Relaxed structures from a DFT study of an adlayer of C6H6 on Mo/N-terminated β-Mo2N(001)

They can include metastable forms and reference structures, such as a clean host or a free molecule. Learned potentials proposed many of the starting structures, and made any amorphous part.

A slab (C6H6Mo108N54), relaxed in rev-vdW-DF2 with the first 108 atoms held:
174
Lattice="12.7318 0 0 0 12.7318 0 0 0 30" pbc="T T F"
Mo 2.132 0 6
Mo 6.376 0 6
Mo 10.62 0 6
Mo 2.132 4.244 6
Mo 6.376 4.244 6
Mo 10.62 4.244 6
Mo 2.132 8.488 6
Mo 6.376 8.488 6
Mo 10.62 8.488 6
N 0.01 0 6.094
N 4.254 0 6.094
N 8.498 0 6.094
N 0.01 4.244 6.094
N 4.254 4.244 6.094
N 8.498 4.244 6.094
N 0.01 8.488 6.094
N 4.254 8.488 6.094
N 8.498 8.488 6.094
Mo 0.01 2.122 6.189
Mo 4.254 2.122 6.189
Mo 8.498 2.122 6.189
Mo 0.01 6.366 6.189
Mo 4.254 6.366 6.189
Mo 8.498 6.366 6.189
Mo 0.01 10.61 6.189
Mo 4.254 10.61 6.189
Mo 8.498 10.61 6.189
Mo 2.132 2.122 7.997
Mo 6.376 2.122 7.997
Mo 10.62 2.122 7.997
Mo 2.132 6.366 7.997
Mo 6.376 6.366 7.997
Mo 10.62 6.366 7.997
Mo 2.132 10.61 7.997
Mo 6.376 10.61 7.997
Mo 10.62 10.61 7.997
N 2.132 0 8.091
N 6.376 0 8.091
N 10.62 0 8.091
N 2.132 4.244 8.091
N 6.376 4.244 8.091
N 10.62 4.244 8.091
N 2.132 8.488 8.091
N 6.376 8.488 8.091
N 10.62 8.488 8.091
Mo 0.01 0 8.185
Mo 4.254 0 8.185
Mo 8.498 0 8.185
Mo 0.01 4.244 8.185
Mo 4.254 4.244 8.185
Mo 8.498 4.244 8.185
Mo 0.01 8.488 8.185
Mo 4.254 8.488 8.185
Mo 8.498 8.488 8.185
Mo 0.01 2.122 9.993
Mo 4.254 2.122 9.993
Mo 8.498 2.122 9.993
Mo 0.01 6.366 9.993
Mo 4.254 6.366 9.993
Mo 8.498 6.366 9.993
Mo 0.01 10.61 9.993
Mo 4.254 10.61 9.993
Mo 8.498 10.61 9.993
N 2.132 2.122 10.088
N 6.376 2.122 10.088
N 10.62 2.122 10.088
N 2.132 6.366 10.088
N 6.376 6.366 10.088
N 10.62 6.366 10.088
N 2.132 10.61 10.088
N 6.376 10.61 10.088
N 10.62 10.61 10.088
Mo 2.132 0 10.182
Mo 6.376 0 10.182
Mo 10.62 0 10.182
Mo 2.132 4.244 10.182
Mo 6.376 4.244 10.182
Mo 10.62 4.244 10.182
Mo 2.132 8.488 10.182
Mo 6.376 8.488 10.182
Mo 10.62 8.488 10.182
Mo 0.01 0 11.99
Mo 4.254 0 11.99
Mo 8.498 0 11.99
Mo 0.01 4.244 11.99
Mo 4.254 4.244 11.99
Mo 8.498 4.244 11.99
Mo 0.01 8.488 11.99
Mo 4.254 8.488 11.99
Mo 8.498 8.488 11.99
N 0.01 2.122 12.084
N 4.254 2.122 12.084
N 8.498 2.122 12.084
N 0.01 6.366 12.084
N 4.254 6.366 12.084
N 8.498 6.366 12.084
N 0.01 10.61 12.084
N 4.254 10.61 12.084
N 8.498 10.61 12.084
Mo 2.132 2.122 12.178
Mo 6.376 2.122 12.178
Mo 10.62 2.122 12.178
Mo 2.132 6.366 12.178
Mo 6.376 6.366 12.178
Mo 10.62 6.366 12.178
Mo 2.132 10.61 12.178
Mo 6.376 10.61 12.178
Mo 10.62 10.61 12.178
Mo 2.132 4.244 13.908
N 0.007 4.245 14.042
N 4.257 4.244 14.042
N 0.012 0.001 14.059
N 4.252 0 14.058
N 8.498 0.003 14.06
N 8.498 4.245 14.088
N 0.012 8.489 14.059
Mo 2.132 8.511 14.148
N 4.252 8.488 14.059
N 8.498 8.488 14.06
Mo 2.132 12.709 14.148
Mo 6.375 0.002 14.151
Mo 10.621 0.001 14.151
Mo 6.343 4.244 14.197
Mo 10.653 4.244 14.197
Mo 6.374 8.487 14.151
Mo 10.621 8.487 14.151
Mo 0 2.125 14.265
Mo 4.264 2.125 14.266
Mo 8.497 2.125 14.267
Mo 0 6.363 14.266
Mo 4.264 6.362 14.264
Mo 8.498 6.363 14.267
Mo 0.03 10.61 14.27
Mo 4.234 10.609 14.27
Mo 8.498 10.61 14.255
N 2.132 4.244 15.916
Mo 6.392 2.112 15.972
Mo 10.602 2.111 15.972
Mo 2.132 2.171 15.997
Mo 2.131 6.319 15.996
Mo 6.393 6.376 15.972
Mo 10.603 6.376 15.972
Mo 2.132 10.61 16.004
Mo 6.377 10.61 15.969
Mo 10.619 10.609 15.969
Mo 4.308 4.247 16.104
Mo 8.498 4.243 16.078
Mo 12.687 4.244 16.103
Mo 0.011 8.503 16.05
Mo 4.253 8.502 16.051
Mo 8.497 8.506 16.059
Mo 0.011 12.717 16.05
Mo 4.252 12.715 16.05
Mo 8.498 12.713 16.059
N 2.132 8.5 16.319
N 6.373 8.49 16.321
N 10.622 8.489 16.32
N 2.132 12.721 16.318
N 6.373 12.73 16.32
N 10.623 12.729 16.32
N 6.41 4.244 16.387
N 10.586 4.244 16.388
C 2.144 2.768 18.161
C 2.122 5.725 18.16
C 0.888 3.531 18.29
C 3.39 3.551 18.287
C 0.876 4.943 18.288
C 3.377 4.963 18.289
H 2.153 1.807 18.691
H 0.014 3.003 18.68
H 4.27 3.038 18.683
H 4.252 5.492 18.676
H 12.728 5.458 18.682
H 2.114 6.69 18.686

A slab (C6H6Mo108N54), relaxed in rev-vdW-DF2 with the first 108 atoms held:
174
Lattice="12.7318 0 0 0 12.7318 0 0 0 30" pbc="T T F"
Mo 2.132 0 6
Mo 6.376 0 6
Mo 10.62 0 6
Mo 2.132 4.244 6
Mo 6.376 4.244 6
Mo 10.62 4.244 6
Mo 2.132 8.488 6
Mo 6.376 8.488 6
Mo 10.62 8.488 6
N 0.01 0 6.094
N 4.254 0 6.094
N 8.498 0 6.094
N 0.01 4.244 6.094
N 4.254 4.244 6.094
N 8.498 4.244 6.094
N 0.01 8.488 6.094
N 4.254 8.488 6.094
N 8.498 8.488 6.094
Mo 0.01 2.122 6.189
Mo 4.254 2.122 6.189
Mo 8.498 2.122 6.189
Mo 0.01 6.366 6.189
Mo 4.254 6.366 6.189
Mo 8.498 6.366 6.189
Mo 0.01 10.61 6.189
Mo 4.254 10.61 6.189
Mo 8.498 10.61 6.189
Mo 2.132 2.122 7.997
Mo 6.376 2.122 7.997
Mo 10.62 2.122 7.997
Mo 2.132 6.366 7.997
Mo 6.376 6.366 7.997
Mo 10.62 6.366 7.997
Mo 2.132 10.61 7.997
Mo 6.376 10.61 7.997
Mo 10.62 10.61 7.997
N 2.132 0 8.091
N 6.376 0 8.091
N 10.62 0 8.091
N 2.132 4.244 8.091
N 6.376 4.244 8.091
N 10.62 4.244 8.091
N 2.132 8.488 8.091
N 6.376 8.488 8.091
N 10.62 8.488 8.091
Mo 0.01 0 8.185
Mo 4.254 0 8.185
Mo 8.498 0 8.185
Mo 0.01 4.244 8.185
Mo 4.254 4.244 8.185
Mo 8.498 4.244 8.185
Mo 0.01 8.488 8.185
Mo 4.254 8.488 8.185
Mo 8.498 8.488 8.185
Mo 0.01 2.122 9.993
Mo 4.254 2.122 9.993
Mo 8.498 2.122 9.993
Mo 0.01 6.366 9.993
Mo 4.254 6.366 9.993
Mo 8.498 6.366 9.993
Mo 0.01 10.61 9.993
Mo 4.254 10.61 9.993
Mo 8.498 10.61 9.993
N 2.132 2.122 10.088
N 6.376 2.122 10.088
N 10.62 2.122 10.088
N 2.132 6.366 10.088
N 6.376 6.366 10.088
N 10.62 6.366 10.088
N 2.132 10.61 10.088
N 6.376 10.61 10.088
N 10.62 10.61 10.088
Mo 2.132 0 10.182
Mo 6.376 0 10.182
Mo 10.62 0 10.182
Mo 2.132 4.244 10.182
Mo 6.376 4.244 10.182
Mo 10.62 4.244 10.182
Mo 2.132 8.488 10.182
Mo 6.376 8.488 10.182
Mo 10.62 8.488 10.182
Mo 0.01 0 11.99
Mo 4.254 0 11.99
Mo 8.498 0 11.99
Mo 0.01 4.244 11.99
Mo 4.254 4.244 11.99
Mo 8.498 4.244 11.99
Mo 0.01 8.488 11.99
Mo 4.254 8.488 11.99
Mo 8.498 8.488 11.99
N 0.01 2.122 12.084
N 4.254 2.122 12.084
N 8.498 2.122 12.084
N 0.01 6.366 12.084
N 4.254 6.366 12.084
N 8.498 6.366 12.084
N 0.01 10.61 12.084
N 4.254 10.61 12.084
N 8.498 10.61 12.084
Mo 2.132 2.122 12.178
Mo 6.376 2.122 12.178
Mo 10.62 2.122 12.178
Mo 2.132 6.366 12.178
Mo 6.376 6.366 12.178
Mo 10.62 6.366 12.178
Mo 2.132 10.61 12.178
Mo 6.376 10.61 12.178
Mo 10.62 10.61 12.178
N 4.254 0.001 14.033
N 4.254 8.486 14.034
Mo 2.147 0.009 14.121
Mo 6.36 0.009 14.121
N 0.01 4.244 14.058
Mo 2.139 4.243 14.144
N 4.254 4.244 14.059
Mo 6.369 4.243 14.144
N 8.498 4.244 14.058
Mo 10.62 4.244 14.15
N 0.009 8.492 14.054
Mo 2.147 8.479 14.122
Mo 6.36 8.479 14.122
N 8.498 8.492 14.054
N 0.009 12.728 14.054
N 8.498 12.728 14.054
Mo 10.62 8.501 14.155
Mo 10.62 12.718 14.155
Mo 0.028 2.123 14.257
Mo 4.254 2.103 14.279
Mo 8.479 2.123 14.257
Mo 0.028 6.364 14.257
Mo 4.254 6.384 14.279
Mo 8.48 6.364 14.257
Mo 4.254 10.61 14.285
Mo 8.532 10.609 14.256
Mo 12.708 10.609 14.256
Mo 8.537 0.027 16.048
Mo 12.702 0.028 16.047
Mo 2.113 2.132 15.97
Mo 6.395 2.132 15.97
Mo 10.62 2.131 15.958
Mo 2.113 6.354 15.971
Mo 6.394 6.355 15.971
Mo 10.62 6.356 15.958
Mo 8.537 8.459 16.048
Mo 12.702 8.459 16.048
Mo 2.17 10.61 16.005
Mo 6.338 10.609 16.005
Mo 10.62 10.609 15.97
Mo 0.015 4.243 16.057
Mo 4.254 4.244 16.056
Mo 8.492 4.243 16.057
Mo 4.253 8.528 16.115
Mo 4.254 12.691 16.115
N 2.09 0.043 16.225
N 6.418 0.043 16.226
N 2.09 8.444 16.227
N 6.418 8.444 16.227
N 10.62 0.001 16.344
N 2.136 4.243 16.313
N 6.372 4.243 16.313
N 10.62 4.243 16.309
N 10.62 8.486 16.343
C 2.77 10.613 18.2
C 5.735 10.614 18.2
C 3.562 9.385 18.407
C 4.944 9.387 18.407
C 3.561 11.841 18.406
C 4.943 11.842 18.405
H 3.034 0.014 18.721
H 5.468 0.016 18.721
H 3.037 8.48 18.723
H 5.471 8.482 18.723
H 1.808 10.612 18.73
H 6.697 10.615 18.731

A slab (C6H6Mo108N54), relaxed in rev-vdW-DF2 with the first 108 atoms held:
174
Lattice="12.7318 0 0 0 12.7318 0 0 0 30" pbc="T T F"
Mo 2.132 0 6
Mo 6.376 0 6
Mo 10.62 0 6
Mo 2.132 4.244 6
Mo 6.376 4.244 6
Mo 10.62 4.244 6
Mo 2.132 8.488 6
Mo 6.376 8.488 6
Mo 10.62 8.488 6
N 0.01 0 6.094
N 4.254 0 6.094
N 8.498 0 6.094
N 0.01 4.244 6.094
N 4.254 4.244 6.094
N 8.498 4.244 6.094
N 0.01 8.488 6.094
N 4.254 8.488 6.094
N 8.498 8.488 6.094
Mo 0.01 2.122 6.189
Mo 4.254 2.122 6.189
Mo 8.498 2.122 6.189
Mo 0.01 6.366 6.189
Mo 4.254 6.366 6.189
Mo 8.498 6.366 6.189
Mo 0.01 10.61 6.189
Mo 4.254 10.61 6.189
Mo 8.498 10.61 6.189
Mo 2.132 2.122 7.997
Mo 6.376 2.122 7.997
Mo 10.62 2.122 7.997
Mo 2.132 6.366 7.997
Mo 6.376 6.366 7.997
Mo 10.62 6.366 7.997
Mo 2.132 10.61 7.997
Mo 6.376 10.61 7.997
Mo 10.62 10.61 7.997
N 2.132 0 8.091
N 6.376 0 8.091
N 10.62 0 8.091
N 2.132 4.244 8.091
N 6.376 4.244 8.091
N 10.62 4.244 8.091
N 2.132 8.488 8.091
N 6.376 8.488 8.091
N 10.62 8.488 8.091
Mo 0.01 0 8.185
Mo 4.254 0 8.185
Mo 8.498 0 8.185
Mo 0.01 4.244 8.185
Mo 4.254 4.244 8.185
Mo 8.498 4.244 8.185
Mo 0.01 8.488 8.185
Mo 4.254 8.488 8.185
Mo 8.498 8.488 8.185
Mo 0.01 2.122 9.993
Mo 4.254 2.122 9.993
Mo 8.498 2.122 9.993
Mo 0.01 6.366 9.993
Mo 4.254 6.366 9.993
Mo 8.498 6.366 9.993
Mo 0.01 10.61 9.993
Mo 4.254 10.61 9.993
Mo 8.498 10.61 9.993
N 2.132 2.122 10.088
N 6.376 2.122 10.088
N 10.62 2.122 10.088
N 2.132 6.366 10.088
N 6.376 6.366 10.088
N 10.62 6.366 10.088
N 2.132 10.61 10.088
N 6.376 10.61 10.088
N 10.62 10.61 10.088
Mo 2.132 0 10.182
Mo 6.376 0 10.182
Mo 10.62 0 10.182
Mo 2.132 4.244 10.182
Mo 6.376 4.244 10.182
Mo 10.62 4.244 10.182
Mo 2.132 8.488 10.182
Mo 6.376 8.488 10.182
Mo 10.62 8.488 10.182
Mo 0.01 0 11.99
Mo 4.254 0 11.99
Mo 8.498 0 11.99
Mo 0.01 4.244 11.99
Mo 4.254 4.244 11.99
Mo 8.498 4.244 11.99
Mo 0.01 8.488 11.99
Mo 4.254 8.488 11.99
Mo 8.498 8.488 11.99
N 0.01 2.122 12.084
N 4.254 2.122 12.084
N 8.498 2.122 12.084
N 0.01 6.366 12.084
N 4.254 6.366 12.084
N 8.498 6.366 12.084
N 0.01 10.61 12.084
N 4.254 10.61 12.084
N 8.498 10.61 12.084
Mo 2.132 2.122 12.178
Mo 6.376 2.122 12.178
Mo 10.62 2.122 12.178
Mo 2.132 6.366 12.178
Mo 6.376 6.366 12.178
Mo 10.62 6.366 12.178
Mo 2.132 10.61 12.178
Mo 6.376 10.61 12.178
Mo 10.62 10.61 12.178
N 0.015 4.251 14.027
N 0.007 12.725 14.038
N 4.249 0.007 14.053
N 8.5 0.003 14.065
Mo 2.108 4.246 14.136
N 4.253 4.241 14.058
N 8.504 4.24 14.059
Mo 10.643 4.247 14.133
N 0.01 8.489 14.053
Mo 2.134 8.479 14.147
N 4.254 8.486 14.056
Mo 6.377 8.489 14.141
N 8.499 8.49 14.056
Mo 10.619 8.505 14.149
Mo 2.125 12.723 14.119
Mo 6.378 0.016 14.154
Mo 10.639 -0.001 14.165
Mo 12.719 2.131 14.222
Mo 6.374 4.226 14.159
Mo 4.294 2.118 14.252
Mo 8.464 2.127 14.258
Mo 0.014 6.362 14.263
Mo 4.218 6.359 14.262
Mo 8.513 6.368 14.258
Mo 0.017 10.613 14.262
Mo 4.241 10.606 14.259
Mo 8.522 10.614 14.264
Mo 6.374 2.121 15.97
Mo 10.687 2.142 16.009
Mo 2.135 6.355 15.98
Mo 6.371 6.373 15.957
Mo 10.606 6.389 15.964
Mo 0.013 8.491 16.041
Mo 2.146 10.591 15.973
Mo 6.38 10.6 15.959
Mo 10.624 10.621 15.986
Mo 4.322 12.703 16.048
Mo 0.024 0.095 16.075
Mo 2.059 2.094 16.08
Mo 12.701 4.121 16.142
Mo 4.274 4.249 16.054
Mo 8.435 4.272 16.056
Mo 4.241 8.483 16.053
Mo 8.511 8.486 16.054
Mo 8.487 12.725 16.061
N 2.141 4.261 16.244
N 10.546 4.312 16.245
N 2.2 12.651 16.229
N 6.404 0 16.346
N 2.126 8.466 16.319
N 6.376 8.487 16.297
N 10.63 8.508 16.32
N 10.612 12.727 16.304
N 6.351 4.244 16.351
C 0.546 1.613 17.813
C 12.241 2.661 17.836
H 11.171 2.31 18.039
H 0.203 0.551 18.094
C 1.858 1.925 18.361
C 12.548 3.947 18.448
H 2.498 1.082 18.636
H 11.711 4.577 18.755
C 2.052 3.162 19.075
C 1.078 4.122 19.118
H 3.002 3.315 19.592
H 1.246 5.052 19.666

A slab (C12H12Mo108N54), relaxed in rev-vdW-DF2 with the first 108 atoms held:
186
Lattice="12.7318 0 0 0 12.7318 0 0 0 30" pbc="T T F"
Mo 2.132 0 6
Mo 6.376 0 6
Mo 10.62 0 6
Mo 2.132 4.244 6
Mo 6.376 4.244 6
Mo 10.62 4.244 6
Mo 2.132 8.488 6
Mo 6.376 8.488 6
Mo 10.62 8.488 6
N 0.01 0 6.094
N 4.254 0 6.094
N 8.498 0 6.094
N 0.01 4.244 6.094
N 4.254 4.244 6.094
N 8.498 4.244 6.094
N 0.01 8.488 6.094
N 4.254 8.488 6.094
N 8.498 8.488 6.094
Mo 0.01 2.122 6.189
Mo 4.254 2.122 6.189
Mo 8.498 2.122 6.189
Mo 0.01 6.366 6.189
Mo 4.254 6.366 6.189
Mo 8.498 6.366 6.189
Mo 0.01 10.61 6.189
Mo 4.254 10.61 6.189
Mo 8.498 10.61 6.189
Mo 2.132 2.122 7.997
Mo 6.376 2.122 7.997
Mo 10.62 2.122 7.997
Mo 2.132 6.366 7.997
Mo 6.376 6.366 7.997
Mo 10.62 6.366 7.997
Mo 2.132 10.61 7.997
Mo 6.376 10.61 7.997
Mo 10.62 10.61 7.997
N 2.132 0 8.091
N 6.376 0 8.091
N 10.62 0 8.091
N 2.132 4.244 8.091
N 6.376 4.244 8.091
N 10.62 4.244 8.091
N 2.132 8.488 8.091
N 6.376 8.488 8.091
N 10.62 8.488 8.091
Mo 0.01 0 8.185
Mo 4.254 0 8.185
Mo 8.498 0 8.185
Mo 0.01 4.244 8.185
Mo 4.254 4.244 8.185
Mo 8.498 4.244 8.185
Mo 0.01 8.488 8.185
Mo 4.254 8.488 8.185
Mo 8.498 8.488 8.185
Mo 0.01 2.122 9.993
Mo 4.254 2.122 9.993
Mo 8.498 2.122 9.993
Mo 0.01 6.366 9.993
Mo 4.254 6.366 9.993
Mo 8.498 6.366 9.993
Mo 0.01 10.61 9.993
Mo 4.254 10.61 9.993
Mo 8.498 10.61 9.993
N 2.132 2.122 10.088
N 6.376 2.122 10.088
N 10.62 2.122 10.088
N 2.132 6.366 10.088
N 6.376 6.366 10.088
N 10.62 6.366 10.088
N 2.132 10.61 10.088
N 6.376 10.61 10.088
N 10.62 10.61 10.088
Mo 2.132 0 10.182
Mo 6.376 0 10.182
Mo 10.62 0 10.182
Mo 2.132 4.244 10.182
Mo 6.376 4.244 10.182
Mo 10.62 4.244 10.182
Mo 2.132 8.488 10.182
Mo 6.376 8.488 10.182
Mo 10.62 8.488 10.182
Mo 0.01 0 11.99
Mo 4.254 0 11.99
Mo 8.498 0 11.99
Mo 0.01 4.244 11.99
Mo 4.254 4.244 11.99
Mo 8.498 4.244 11.99
Mo 0.01 8.488 11.99
Mo 4.254 8.488 11.99
Mo 8.498 8.488 11.99
N 0.01 2.122 12.084
N 4.254 2.122 12.084
N 8.498 2.122 12.084
N 0.01 6.366 12.084
N 4.254 6.366 12.084
N 8.498 6.366 12.084
N 0.01 10.61 12.084
N 4.254 10.61 12.084
N 8.498 10.61 12.084
Mo 2.132 2.122 12.178
Mo 6.376 2.122 12.178
Mo 10.62 2.122 12.178
Mo 2.132 6.366 12.178
Mo 6.376 6.366 12.178
Mo 10.62 6.366 12.178
Mo 2.132 10.61 12.178
Mo 6.376 10.61 12.178
Mo 10.62 10.61 12.178
Mo 6.374 0.002 13.911
Mo 2.134 4.241 13.911
N 4.248 -0.001 14.044
N 8.501 0 14.043
N 0.007 4.244 14.043
N 4.261 4.244 14.044
N 0.01 0.004 14.084
N 8.498 4.24 14.084
N 0.011 8.493 14.062
Mo 2.132 8.513 14.149
N 4.254 8.488 14.056
Mo 6.376 8.462 14.149
N 8.497 8.483 14.061
Mo 10.589 0.003 14.197
Mo 10.652 4.241 14.198
Mo 6.344 4.259 14.195
Mo 10.62 8.488 14.156
Mo 2.164 12.716 14.195
Mo 4.255 2.121 14.271
Mo 8.509 2.119 14.268
Mo 12.731 2.124 14.269
Mo 0.002 6.364 14.258
Mo 4.284 6.363 14.269
Mo 8.473 6.36 14.276
Mo 0.036 10.615 14.276
Mo 4.224 10.612 14.268
Mo 8.507 10.611 14.258
N 2.123 4.251 15.917
N 6.386 12.723 15.916
Mo 6.384 2.058 16.008
Mo 10.62 2.122 15.973
Mo 2.124 2.184 16.007
Mo 2.128 6.327 15.994
Mo 6.394 6.379 16.009
Mo 10.602 6.378 15.971
Mo 4.254 8.487 16.039
Mo 2.114 10.595 16.009
Mo 6.38 10.648 15.993
Mo 10.638 10.597 15.971
Mo 4.301 4.255 16.105
Mo 8.489 4.254 16.069
Mo 12.68 4.257 16.104
Mo 0.007 8.484 16.051
Mo 8.501 8.49 16.051
Mo 0.019 12.721 16.069
Mo 4.207 12.718 16.105
Mo 8.56 12.718 16.104
N 2.134 8.498 16.326
N 6.375 8.476 16.325
N 10.62 8.487 16.335
N 10.575 4.247 16.393
N 6.402 4.26 16.383
N 2.106 12.715 16.383
N 10.666 12.727 16.392
C 6.374 1.431 18.166
C 2.13 2.806 18.165
C 2.072 5.764 18.159
C 6.444 11.206 18.158
C 5.138 0.625 18.274
C 7.64 0.688 18.299
C 0.867 3.554 18.297
C 3.369 3.608 18.274
C 0.836 4.966 18.287
C 3.334 5.021 18.281
C 5.179 11.944 18.281
C 7.677 12.009 18.286
H 4.247 1.102 18.686
H 8.506 1.23 18.688
H 2.145 1.85 18.706
H 6.357 2.387 18.708
H -0.001 3.016 18.688
H 4.259 3.126 18.683
H 12.681 5.47 18.679
H 4.206 5.561 18.66
H 2.053 6.731 18.677
H 6.467 10.238 18.675
H 4.31 11.399 18.656
H 8.566 11.508 18.679

A slab (C12H12Mo108N54), relaxed in rev-vdW-DF2 with the first 108 atoms held:
186
Lattice="12.7318 0 0 0 12.7318 0 0 0 30" pbc="T T F"
Mo 2.132 0 6
Mo 6.376 0 6
Mo 10.62 0 6
Mo 2.132 4.244 6
Mo 6.376 4.244 6
Mo 10.62 4.244 6
Mo 2.132 8.488 6
Mo 6.376 8.488 6
Mo 10.62 8.488 6
N 0.01 0 6.094
N 4.254 0 6.094
N 8.498 0 6.094
N 0.01 4.244 6.094
N 4.254 4.244 6.094
N 8.498 4.244 6.094
N 0.01 8.488 6.094
N 4.254 8.488 6.094
N 8.498 8.488 6.094
Mo 0.01 2.122 6.189
Mo 4.254 2.122 6.189
Mo 8.498 2.122 6.189
Mo 0.01 6.366 6.189
Mo 4.254 6.366 6.189
Mo 8.498 6.366 6.189
Mo 0.01 10.61 6.189
Mo 4.254 10.61 6.189
Mo 8.498 10.61 6.189
Mo 2.132 2.122 7.997
Mo 6.376 2.122 7.997
Mo 10.62 2.122 7.997
Mo 2.132 6.366 7.997
Mo 6.376 6.366 7.997
Mo 10.62 6.366 7.997
Mo 2.132 10.61 7.997
Mo 6.376 10.61 7.997
Mo 10.62 10.61 7.997
N 2.132 0 8.091
N 6.376 0 8.091
N 10.62 0 8.091
N 2.132 4.244 8.091
N 6.376 4.244 8.091
N 10.62 4.244 8.091
N 2.132 8.488 8.091
N 6.376 8.488 8.091
N 10.62 8.488 8.091
Mo 0.01 0 8.185
Mo 4.254 0 8.185
Mo 8.498 0 8.185
Mo 0.01 4.244 8.185
Mo 4.254 4.244 8.185
Mo 8.498 4.244 8.185
Mo 0.01 8.488 8.185
Mo 4.254 8.488 8.185
Mo 8.498 8.488 8.185
Mo 0.01 2.122 9.993
Mo 4.254 2.122 9.993
Mo 8.498 2.122 9.993
Mo 0.01 6.366 9.993
Mo 4.254 6.366 9.993
Mo 8.498 6.366 9.993
Mo 0.01 10.61 9.993
Mo 4.254 10.61 9.993
Mo 8.498 10.61 9.993
N 2.132 2.122 10.088
N 6.376 2.122 10.088
N 10.62 2.122 10.088
N 2.132 6.366 10.088
N 6.376 6.366 10.088
N 10.62 6.366 10.088
N 2.132 10.61 10.088
N 6.376 10.61 10.088
N 10.62 10.61 10.088
Mo 2.132 0 10.182
Mo 6.376 0 10.182
Mo 10.62 0 10.182
Mo 2.132 4.244 10.182
Mo 6.376 4.244 10.182
Mo 10.62 4.244 10.182
Mo 2.132 8.488 10.182
Mo 6.376 8.488 10.182
Mo 10.62 8.488 10.182
Mo 0.01 0 11.99
Mo 4.254 0 11.99
Mo 8.498 0 11.99
Mo 0.01 4.244 11.99
Mo 4.254 4.244 11.99
Mo 8.498 4.244 11.99
Mo 0.01 8.488 11.99
Mo 4.254 8.488 11.99
Mo 8.498 8.488 11.99
N 0.01 2.122 12.084
N 4.254 2.122 12.084
N 8.498 2.122 12.084
N 0.01 6.366 12.084
N 4.254 6.366 12.084
N 8.498 6.366 12.084
N 0.01 10.61 12.084
N 4.254 10.61 12.084
N 8.498 10.61 12.084
Mo 2.132 2.122 12.178
Mo 6.376 2.122 12.178
Mo 10.62 2.122 12.178
Mo 2.132 6.366 12.178
Mo 6.376 6.366 12.178
Mo 10.62 6.366 12.178
Mo 2.132 10.61 12.178
Mo 6.376 10.61 12.178
Mo 10.62 10.61 12.178
Mo 10.618 4.25 13.906
N 8.497 0.005 14.027
N 0.011 4.247 14.039
N 8.493 4.246 14.036
N 8.503 8.481 14.038
N 0.001 0 14.059
N 4.255 0.001 14.06
N 4.253 4.242 14.085
N 0.003 8.491 14.068
N 4.256 8.494 14.054
Mo 6.381 8.481 14.112
Mo 6.4 12.729 14.137
Mo 10.595 12.717 14.146
Mo 2.098 4.244 14.193
Mo 6.407 4.233 14.192
Mo 2.13 8.497 14.158
Mo 10.598 8.511 14.18
Mo 4.221 10.607 14.245
Mo 8.53 10.619 14.228
Mo 2.132 12.724 14.161
Mo 0.01 2.129 14.263
Mo 4.283 2.119 14.268
Mo 8.489 2.12 14.272
Mo 0.008 6.371 14.262
Mo 4.265 6.359 14.264
Mo 8.479 6.368 14.267
Mo 0.024 10.614 14.263
N 10.62 4.265 15.913
Mo 2.156 2.117 15.963
Mo 6.366 2.103 15.984
Mo 10.631 2.187 15.989
Mo 10.614 6.329 15.997
Mo 2.147 6.369 15.964
Mo 6.352 6.355 15.978
Mo 4.18 8.478 16.049
Mo 2.133 10.609 15.967
Mo 10.556 10.641 16.043
Mo 4.261 4.241 16.073
Mo 8.448 4.241 16.092
Mo 0.062 4.264 16.099
Mo 0.012 8.509 16.058
Mo 8.493 8.59 16.071
Mo 6.443 10.575 16.078
Mo 8.53 12.604 16.146
Mo 0.066 12.726 16.051
Mo 4.231 12.72 16.056
N 6.364 0.013 16.241
N 6.308 8.406 16.219
N 10.694 0.06 16.271
N 10.629 8.503 16.329
N 2.168 4.242 16.379
N 6.351 4.222 16.38
N 2.095 8.492 16.354
N 2.15 12.727 16.358
C 7.93 10.085 17.823
C 8.964 11.135 17.85
H 8.271 9.024 18.101
H 10.028 10.788 18.076
C 10.684 2.795 18.153
C 10.568 5.747 18.168
C 9.405 3.516 18.286
C 11.907 3.617 18.28
C 9.348 4.927 18.288
C 11.844 5.027 18.295
C 6.611 10.398 18.355
C 8.639 12.429 18.438
H 5.972 9.554 18.628
H 10.734 1.847 18.703
H 8.542 2.956 18.66
H 0.067 3.134 18.688
H 8.447 5.413 18.673
H 12.705 5.587 18.668
H 10.529 6.716 18.683
H 9.475 0.322 18.754
C 6.409 11.636 19.07
C 7.378 12.598 19.114
H 5.455 11.785 19.582
H 7.207 0.794 19.666
